Relaxed crystal structures

Ti4Rh3 (I4/mmm), relaxed in r2SCAN-L:
{"group": "I4/mmm", "cell": {"a": 3.113, "c": 21.862}, "sites": [["Rh", "2a", 0, 0, 0], ["Rh", "4e", 0, 0, 0.139], ["Ti", "4e", 0, 0, 0.43], ["Ti", "4e", 0, 0, 0.2886]]}

Ti4Cd3 (I4/mmm), relaxed in r2SCAN:
{"group": "I4/mmm", "cell": {"a": 2.866, "c": 31.502}, "sites": [["Ti", "4e", 0, 0, 0.1376], ["Ti", "4e", 0, 0, 0.4247], ["Cd", "2a", 0, 0, 0], ["Cd", "4e", 0, 0, 0.2883]]}

Ti4Cd3 (I4/mmm), relaxed in r2SCAN:
{"group": "I4/mmm", "cell": {"a": 2.88, "c": 31.149}, "sites": [["Cd", "2a", 0, 0, 0], ["Cd", "4e", 0, 0, 0.1436], ["Ti", "4e", 0, 0, 0.4282], ["Ti", "4e", 0, 0, 0.281]]}

Ti4V3 (R-3m), relaxed in r2SCAN:
{"group": "R-3m", "cell": {"a": 4.437, "c": 19.98}, "sites": [["V", "3a", 0, 0, 0], ["V", "6c", 0, 0, 0.1452], ["Ti", "6c", 0, 0, 0.2904], ["Ti", "6c", 0, 0, 0.4318]]}

Ti4V3 (R-3m), relaxed in PBEsol:
{"group": "R-3m", "cell": {"a": 4.296, "c": 19.57}, "sites": [["V", "3a", 0, 0, 0], ["V", "6c", 0, 0, 0.1482], ["Ti", "6c", 0, 0, 0.2914], ["Ti", "6c", 0, 0, 0.433]]}

Ti4Cd3 (I4/mmm), relaxed in PBEsol:
{"group": "I4/mmm", "cell": {"a": 2.864, "c": 30.331}, "sites": [["Cd", "2a", 0, 0, 0], ["Cd", "4e", 0, 0, 0.1432], ["Ti", "4e", 0, 0, 0.4283], ["Ti", "4e", 0, 0, 0.2816]]}
